Relaxed structures from a DFT study of Ta(N(CH3)2)2(NH2) adsorbed on N-terminated ε-TaN(10-11)

They can include metastable forms and reference structures, such as a clean host or a free molecule. Learned potentials proposed many of the starting structures, and made any amorphous part.

A slab (C4H14N51Ta49), relaxed in rev-vdW-DF2 with the first 56 atoms held:
118
Lattice="10.7408 0 0 0 10.4199 0 0 0 27.5" pbc="T T F"
N 3.712 1.023 6
N 9.083 3.628 6
N 3.712 6.233 6
N 9.083 8.838 6
Ta 5.541 0 6.553
Ta 0.17 2.605 6.553
Ta 5.541 5.21 6.553
Ta 0.17 7.815 6.553
Ta 2.224 0 6.961
N 7.594 0.559 6.961
Ta 7.594 2.605 6.961
N 2.224 3.164 6.961
Ta 2.224 5.21 6.961
N 7.594 5.769 6.961
Ta 7.594 7.815 6.961
N 2.224 8.374 6.961
Ta 9.648 0 7.369
Ta 4.277 2.605 7.369
Ta 9.648 5.21 7.369
Ta 4.277 7.815 7.369
N 0.735 1.023 7.922
N 6.106 3.628 7.922
N 0.735 6.233 7.922
N 6.106 8.838 7.922
N 5.292 1.023 8.447
N 10.662 3.628 8.447
N 5.292 6.233 8.447
N 10.662 8.838 8.447
Ta 7.12 0 9
Ta 1.75 2.605 9
Ta 7.12 5.21 9
Ta 1.75 7.815 9
Ta 3.803 0 9.408
N 9.174 0.559 9.408
Ta 9.174 2.605 9.408
N 3.803 3.164 9.408
Ta 3.803 5.21 9.408
N 9.174 5.769 9.408
Ta 9.174 7.815 9.408
N 3.803 8.374 9.408
Ta 0.486 0 9.816
Ta 5.857 2.605 9.816
Ta 0.486 5.21 9.816
Ta 5.857 7.815 9.816
N 2.315 1.023 10.369
N 7.685 3.628 10.369
N 2.315 6.233 10.369
N 7.685 8.838 10.369
N 6.872 1.023 10.894
N 1.501 3.628 10.894
N 6.872 6.233 10.894
N 1.501 8.838 10.894
Ta 8.7 0 11.447
Ta 3.33 2.605 11.447
Ta 8.7 5.21 11.447
Ta 3.33 7.815 11.447
Ta 0.014 2.594 11.843
N 5.387 3.177 11.817
N 0.01 0.555 11.855
Ta 5.385 5.209 11.856
N 0.016 5.762 11.86
Ta 0.02 7.801 11.851
N 5.383 8.371 11.868
Ta 5.386 10.415 11.865
Ta 7.443 2.594 12.257
Ta 2.082 5.222 12.277
Ta 7.435 7.817 12.267
Ta 2.074 10.41 12.264
N 3.9 1.025 12.815
N 9.283 3.624 12.795
N 3.896 6.239 12.811
N 9.269 8.831 12.789
N 8.393 0.98 13.345
N 3.041 3.607 13.323
N 8.414 6.213 13.337
N 3.049 8.815 13.367
Ta 10.319 0.012 13.919
Ta 4.972 2.613 13.867
Ta 10.356 5.216 13.942
Ta 4.98 7.799 13.945
Ta 6.82 0.022 14.296
N 1.589 0.574 14.266
Ta 1.535 2.576 14.297
N 7.009 3.176 14.287
Ta 6.881 5.188 14.259
N 1.634 5.801 14.318
Ta 1.488 7.809 14.273
N 6.993 8.431 14.32
Ta 9.102 2.634 14.601
Ta 9.087 7.848 14.596
Ta 3.644 0.023 14.689
Ta 3.713 5.138 14.689
N 0.018 3.568 15.166
N 5.399 6.15 15.154
N 10.733 8.793 15.163
N 5.358 1.086 15.305
Ta 4.078 2.399 16.481
N 3.204 0.431 16.827
H 1.172 1.087 16.782
H 7.216 1.905 16.793
N 3.396 4.458 16.774
H 2.404 4.546 17.029
C 1.833 0.441 17.374
H 3.952 5.034 17.419
H 1.401 9.845 17.355
H 5.072 9.958 17.355
C 4.042 10.019 17.728
C 6.963 2.358 17.765
N 5.54 2.625 17.831
H 3.628 8.996 17.779
H 7.553 3.288 17.896
H 1.843 0.804 18.42
H 7.273 1.652 18.56
H 4.056 0.029 18.748
C 5.171 3.192 19.125
H 4.079 3.32 19.211
H 5.644 4.181 19.288
H 5.492 2.526 19.948

A slab (C4H14N51Ta49), relaxed in rev-vdW-DF2 with the first 56 atoms held:
118
Lattice="10.7408 0 0 0 10.4199 0 0 0 27.5" pbc="T T F"
N 3.712 1.023 6
N 9.083 3.628 6
N 3.712 6.233 6
N 9.083 8.838 6
Ta 5.541 0 6.553
Ta 0.17 2.605 6.553
Ta 5.541 5.21 6.553
Ta 0.17 7.815 6.553
Ta 2.224 0 6.961
N 7.594 0.559 6.961
Ta 7.594 2.605 6.961
N 2.224 3.164 6.961
Ta 2.224 5.21 6.961
N 7.594 5.769 6.961
Ta 7.594 7.815 6.961
N 2.224 8.374 6.961
Ta 9.648 0 7.369
Ta 4.277 2.605 7.369
Ta 9.648 5.21 7.369
Ta 4.277 7.815 7.369
N 0.735 1.023 7.922
N 6.106 3.628 7.922
N 0.735 6.233 7.922
N 6.106 8.838 7.922
N 5.292 1.023 8.447
N 10.662 3.628 8.447
N 5.292 6.233 8.447
N 10.662 8.838 8.447
Ta 7.12 0 9
Ta 1.75 2.605 9
Ta 7.12 5.21 9
Ta 1.75 7.815 9
Ta 3.803 0 9.408
N 9.174 0.559 9.408
Ta 9.174 2.605 9.408
N 3.803 3.164 9.408
Ta 3.803 5.21 9.408
N 9.174 5.769 9.408
Ta 9.174 7.815 9.408
N 3.803 8.374 9.408
Ta 0.486 0 9.816
Ta 5.857 2.605 9.816
Ta 0.486 5.21 9.816
Ta 5.857 7.815 9.816
N 2.315 1.023 10.369
N 7.685 3.628 10.369
N 2.315 6.233 10.369
N 7.685 8.838 10.369
N 6.872 1.023 10.894
N 1.501 3.628 10.894
N 6.872 6.233 10.894
N 1.501 8.838 10.894
Ta 8.7 0 11.447
Ta 3.33 2.605 11.447
Ta 8.7 5.21 11.447
Ta 3.33 7.815 11.447
Ta 0.015 7.806 11.841
N 5.389 8.389 11.81
Ta 5.381 0.001 11.857
N 0.017 0.551 11.862
Ta 0.021 2.59 11.852
N 5.382 3.159 11.869
Ta 5.387 5.203 11.864
N 0.011 5.766 11.854
Ta 2.087 0.01 12.279
Ta 7.435 2.608 12.268
Ta 2.074 5.202 12.265
Ta 7.445 7.803 12.256
N 3.892 1.023 12.825
N 9.271 3.621 12.792
N 3.901 6.231 12.809
N 9.283 8.835 12.792
N 8.411 1.002 13.339
N 8.396 6.188 13.345
N 3.055 8.825 13.303
N 3.055 3.607 13.376
Ta 10.356 0.005 13.944
Ta 4.988 2.582 13.943
Ta 10.324 5.225 13.917
Ta 4.979 7.811 13.854
N 1.632 0.585 14.331
Ta 1.488 2.597 14.272
N 6.992 3.231 14.318
Ta 6.814 5.245 14.308
N 1.595 5.793 14.268
Ta 1.558 7.802 14.286
N 7.013 8.377 14.284
Ta 6.873 10.388 14.256
Ta 9.088 2.634 14.595
Ta 9.115 7.833 14.599
Ta 3.632 5.25 14.701
Ta 3.678 10.306 14.748
N 5.393 0.928 15.131
N 10.736 3.58 15.158
N 0.018 8.777 15.158
N 5.346 6.297 15.304
Ta 4.054 7.721 16.432
H 1.108 6.203 16.74
N 3.19 5.717 16.824
N 3.539 9.845 16.893
H 1.386 9.711 17.015
H 6.556 7.516 17.242
H 5.249 0.547 17.434
H 1.464 4.59 17.373
H 5.101 4.947 17.397
C 1.815 5.636 17.359
H 2.208 8.221 17.436
N 5.718 8.06 17.477
C 2.302 9.358 17.51
H 3.709 3.913 17.832
C 4.065 4.956 17.756
C 4.275 0.277 17.855
H 3.713 1.209 18.036
H 5.991 8.88 18.02
H 1.785 6.028 18.393
H 2.277 9.573 18.59
H 4.043 5.412 18.763
H 4.404 10.179 18.822

A slab (C4H14N51Ta49), relaxed in rev-vdW-DF2 with the first 56 atoms held:
118
Lattice="10.7408 0 0 0 10.4199 0 0 0 27.5" pbc="T T F"
N 3.712 1.023 6
N 9.083 3.628 6
N 3.712 6.233 6
N 9.083 8.838 6
Ta 5.541 0 6.553
Ta 0.17 2.605 6.553
Ta 5.541 5.21 6.553
Ta 0.17 7.815 6.553
Ta 2.224 0 6.961
N 7.594 0.559 6.961
Ta 7.594 2.605 6.961
N 2.224 3.164 6.961
Ta 2.224 5.21 6.961
N 7.594 5.769 6.961
Ta 7.594 7.815 6.961
N 2.224 8.374 6.961
Ta 9.648 0 7.369
Ta 4.277 2.605 7.369
Ta 9.648 5.21 7.369
Ta 4.277 7.815 7.369
N 0.735 1.023 7.922
N 6.106 3.628 7.922
N 0.735 6.233 7.922
N 6.106 8.838 7.922
N 5.292 1.023 8.447
N 10.662 3.628 8.447
N 5.292 6.233 8.447
N 10.662 8.838 8.447
Ta 7.12 0 9
Ta 1.75 2.605 9
Ta 7.12 5.21 9
Ta 1.75 7.815 9
Ta 3.803 0 9.408
N 9.174 0.559 9.408
Ta 9.174 2.605 9.408
N 3.803 3.164 9.408
Ta 3.803 5.21 9.408
N 9.174 5.769 9.408
Ta 9.174 7.815 9.408
N 3.803 8.374 9.408
Ta 0.486 0 9.816
Ta 5.857 2.605 9.816
Ta 0.486 5.21 9.816
Ta 5.857 7.815 9.816
N 2.315 1.023 10.369
N 7.685 3.628 10.369
N 2.315 6.233 10.369
N 7.685 8.838 10.369
N 6.872 1.023 10.894
N 1.501 3.628 10.894
N 6.872 6.233 10.894
N 1.501 8.838 10.894
Ta 8.7 0 11.447
Ta 3.33 2.605 11.447
Ta 8.7 5.21 11.447
Ta 3.33 7.815 11.447
N 0.018 0.573 11.818
Ta 5.388 10.405 11.845
Ta 0.015 2.605 11.857
N 5.389 3.157 11.863
Ta 5.388 5.196 11.85
N 0.011 5.768 11.87
Ta 0.015 7.812 11.87
N 5.378 8.364 11.852
Ta 7.453 2.618 12.277
Ta 2.063 5.212 12.268
Ta 7.441 7.807 12.262
Ta 2.072 10.41 12.259
N 3.915 1.02 12.793
N 9.267 3.635 12.814
N 3.897 6.225 12.789
N 9.263 8.842 12.817
N 8.414 1.006 13.329
N 3.044 3.609 13.332
N 3.026 8.796 13.347
N 8.413 6.208 13.359
Ta 10.334 0.023 13.866
Ta 4.984 2.614 13.94
Ta 10.342 5.204 13.946
Ta 4.947 7.821 13.918
N 1.639 0.572 14.292
Ta 1.518 2.583 14.257
N 7.001 3.205 14.313
Ta 6.854 5.207 14.275
N 1.622 5.826 14.321
Ta 1.457 7.834 14.292
N 6.955 8.37 14.274
Ta 6.897 10.379 14.276
Ta 3.734 0.028 14.597
Ta 3.715 5.238 14.597
Ta 9.094 2.542 14.692
Ta 9.002 7.824 14.674
N 5.406 0.949 15.162
N 0.026 3.548 15.155
N 5.357 6.188 15.169
N 10.719 8.904 15.31
Ta 9.623 10.178 16.533
N 8.618 1.736 16.71
H 7.597 1.708 16.824
N 8.597 8.283 16.829
H 6.681 9.23 16.847
H 6.652 7.498 17.222
H 10.327 7.123 17.301
C 7.227 8.429 17.366
H 1.883 1.909 17.505
H 8.99 2.292 17.493
H 0.262 2.608 17.513
N 0.318 0.494 17.709
C 9.332 7.343 17.711
H 8.781 6.389 17.774
H 2.195 9.915 17.753
C 0.874 1.814 17.956
H 0.795 8.872 18.079
C 1.201 9.881 18.247
H 7.264 8.672 18.444
H 9.432 7.757 18.735
H 0.982 1.992 19.043
H 1.346 10.014 19.335

A slab (C4H14N51Ta49), relaxed in rev-vdW-DF2 with the first 56 atoms held:
118
Lattice="10.7408 0 0 0 10.4199 0 0 0 27.5" pbc="T T F"
N 3.712 1.023 6
N 9.083 3.628 6
N 3.712 6.233 6
N 9.083 8.838 6
Ta 5.541 0 6.553
Ta 0.17 2.605 6.553
Ta 5.541 5.21 6.553
Ta 0.17 7.815 6.553
Ta 2.224 0 6.961
N 7.594 0.559 6.961
Ta 7.594 2.605 6.961
N 2.224 3.164 6.961
Ta 2.224 5.21 6.961
N 7.594 5.769 6.961
Ta 7.594 7.815 6.961
N 2.224 8.374 6.961
Ta 9.648 0 7.369
Ta 4.277 2.605 7.369
Ta 9.648 5.21 7.369
Ta 4.277 7.815 7.369
N 0.735 1.023 7.922
N 6.106 3.628 7.922
N 0.735 6.233 7.922
N 6.106 8.838 7.922
N 5.292 1.023 8.447
N 10.662 3.628 8.447
N 5.292 6.233 8.447
N 10.662 8.838 8.447
Ta 7.12 0 9
Ta 1.75 2.605 9
Ta 7.12 5.21 9
Ta 1.75 7.815 9
Ta 3.803 0 9.408
N 9.174 0.559 9.408
Ta 9.174 2.605 9.408
N 3.803 3.164 9.408
Ta 3.803 5.21 9.408
N 9.174 5.769 9.408
Ta 9.174 7.815 9.408
N 3.803 8.374 9.408
Ta 0.486 0 9.816
Ta 5.857 2.605 9.816
Ta 0.486 5.21 9.816
Ta 5.857 7.815 9.816
N 2.315 1.023 10.369
N 7.685 3.628 10.369
N 2.315 6.233 10.369
N 7.685 8.838 10.369
N 6.872 1.023 10.894
N 1.501 3.628 10.894
N 6.872 6.233 10.894
N 1.501 8.838 10.894
Ta 8.7 0 11.447
Ta 3.33 2.605 11.447
Ta 8.7 5.21 11.447
Ta 3.33 7.815 11.447
N 5.376 3.154 11.846
Ta 5.382 5.196 11.85
N 0.024 5.773 11.843
Ta 5.394 10.397 11.847
N 0.013 0.557 11.86
Ta 0.032 2.594 11.858
Ta 0.023 7.807 11.859
N 5.382 8.358 11.856
Ta 2.068 0.004 12.274
Ta 7.428 2.599 12.258
Ta 2.076 5.198 12.296
Ta 7.437 7.821 12.261
N 3.91 1.01 12.785
N 9.268 3.63 12.78
N 3.894 6.229 12.806
N 9.274 8.841 12.806
N 8.424 1.013 13.332
N 3.03 3.573 13.348
N 8.402 6.227 13.325
N 3.049 8.812 13.323
Ta 10.358 0.026 13.939
Ta 4.974 2.596 13.922
Ta 10.28 5.272 13.894
Ta 4.999 7.802 13.932
Ta 6.868 5.18 14.25
Ta 6.875 0.005 14.27
N 6.996 3.155 14.334
Ta 1.492 7.862 14.291
N 7.004 8.414 14.313
N 1.673 0.517 14.383
Ta 1.603 2.568 14.432
N 1.601 5.816 14.408
Ta 3.728 0.013 14.592
Ta 9.075 2.659 14.56
Ta 9.087 7.852 14.602
Ta 3.719 5.159 14.69
N 5.442 6.181 15.129
N 5.378 0.965 15.167
N 10.668 3.682 15.239
N 10.735 8.813 15.172
Ta 1.179 4.832 16.29
N 1.667 2.697 16.74
H 3.793 2.752 16.801
N 3.24 5.354 16.787
H 10.363 2.204 17.126
H 3.47 6.293 17.129
H 9.422 5.437 17.333
H 0.775 0.885 17.431
H 3.074 1.231 17.362
C 2.945 2.335 17.361
H 3.764 4.687 17.36
C 0.627 1.978 17.506
N 0.668 5.656 18.056
C 9.962 5.778 18.234
H 2.987 2.657 18.422
H 9.671 6.833 18.409
H 0.667 2.267 18.575
H 9.612 5.178 19.096
H 2.455 6.014 19.114
C 1.371 6.12 19.236
H 1.144 7.185 19.44
H 1.068 5.545 20.133

A slab (C4H14N51Ta49), relaxed in rev-vdW-DF2 with the first 56 atoms held:
118
Lattice="10.7408 0 0 0 10.4199 0 0 0 27.5" pbc="T T F"
N 3.712 1.023 6
N 9.083 3.628 6
N 3.712 6.233 6
N 9.083 8.838 6
Ta 5.541 0 6.553
Ta 0.17 2.605 6.553
Ta 5.541 5.21 6.553
Ta 0.17 7.815 6.553
Ta 2.224 0 6.961
N 7.594 0.559 6.961
Ta 7.594 2.605 6.961
N 2.224 3.164 6.961
Ta 2.224 5.21 6.961
N 7.594 5.769 6.961
Ta 7.594 7.815 6.961
N 2.224 8.374 6.961
Ta 9.648 0 7.369
Ta 4.277 2.605 7.369
Ta 9.648 5.21 7.369
Ta 4.277 7.815 7.369
N 0.735 1.023 7.922
N 6.106 3.628 7.922
N 0.735 6.233 7.922
N 6.106 8.838 7.922
N 5.292 1.023 8.447
N 10.662 3.628 8.447
N 5.292 6.233 8.447
N 10.662 8.838 8.447
Ta 7.12 0 9
Ta 1.75 2.605 9
Ta 7.12 5.21 9
Ta 1.75 7.815 9
Ta 3.803 0 9.408
N 9.174 0.559 9.408
Ta 9.174 2.605 9.408
N 3.803 3.164 9.408
Ta 3.803 5.21 9.408
N 9.174 5.769 9.408
Ta 9.174 7.815 9.408
N 3.803 8.374 9.408
Ta 0.486 0 9.816
Ta 5.857 2.605 9.816
Ta 0.486 5.21 9.816
Ta 5.857 7.815 9.816
N 2.315 1.023 10.369
N 7.685 3.628 10.369
N 2.315 6.233 10.369
N 7.685 8.838 10.369
N 6.872 1.023 10.894
N 1.501 3.628 10.894
N 6.872 6.233 10.894
N 1.501 8.838 10.894
Ta 8.7 0 11.447
Ta 3.33 2.605 11.447
Ta 8.7 5.21 11.447
Ta 3.33 7.815 11.447
Ta 0.018 7.8 11.845
N 5.389 8.388 11.818
Ta 5.386 0 11.856
N 0.018 0.552 11.863
Ta 0.018 2.591 11.85
N 5.381 3.164 11.87
Ta 5.385 5.207 11.87
N 0.008 5.759 11.852
Ta 2.082 0.013 12.277
Ta 7.434 2.607 12.268
Ta 2.07 5.202 12.262
Ta 7.442 7.805 12.259
N 3.897 1.031 12.814
N 9.267 3.62 12.789
N 3.893 6.238 12.818
N 9.286 8.835 12.793
N 8.415 1.004 13.332
N 8.396 6.191 13.347
N 3.044 8.821 13.329
N 3.042 3.603 13.359
Ta 10.355 0.009 13.94
Ta 4.972 2.599 13.946
Ta 10.318 5.216 13.918
Ta 4.964 7.839 13.866
N 1.631 0.601 14.313
Ta 1.484 2.603 14.275
N 6.992 3.222 14.321
Ta 6.826 5.23 14.293
N 1.585 5.764 14.275
Ta 1.527 7.774 14.276
N 7.009 8.387 14.292
Ta 6.889 10.398 14.257
Ta 9.085 2.633 14.597
Ta 9.105 7.843 14.597
Ta 3.632 5.22 14.674
Ta 3.723 10.357 14.692
N 5.396 0.944 15.155
N 10.727 3.583 15.169
N 0.036 8.764 15.162
N 5.347 6.301 15.311
Ta 4.248 7.575 16.532
N 3.24 9.551 16.708
N 3.227 5.679 16.829
H 1.306 6.615 16.843
H 2.218 9.52 16.815
H 1.287 4.883 17.227
H 4.962 4.526 17.302
C 1.857 5.819 17.367
H 5.609 0.015 17.519
H 7.236 9.747 17.514
H 3.605 10.107 17.493
C 3.966 4.742 17.712
N 5.681 8.32 17.708
H 3.419 3.786 17.776
H 7.564 7.336 17.759
C 6.226 9.644 17.962
H 6.172 6.281 18.073
C 6.569 7.293 18.247
H 1.892 6.067 18.444
H 4.064 5.157 18.736
H 6.328 9.819 19.05
H 6.707 7.422 19.337
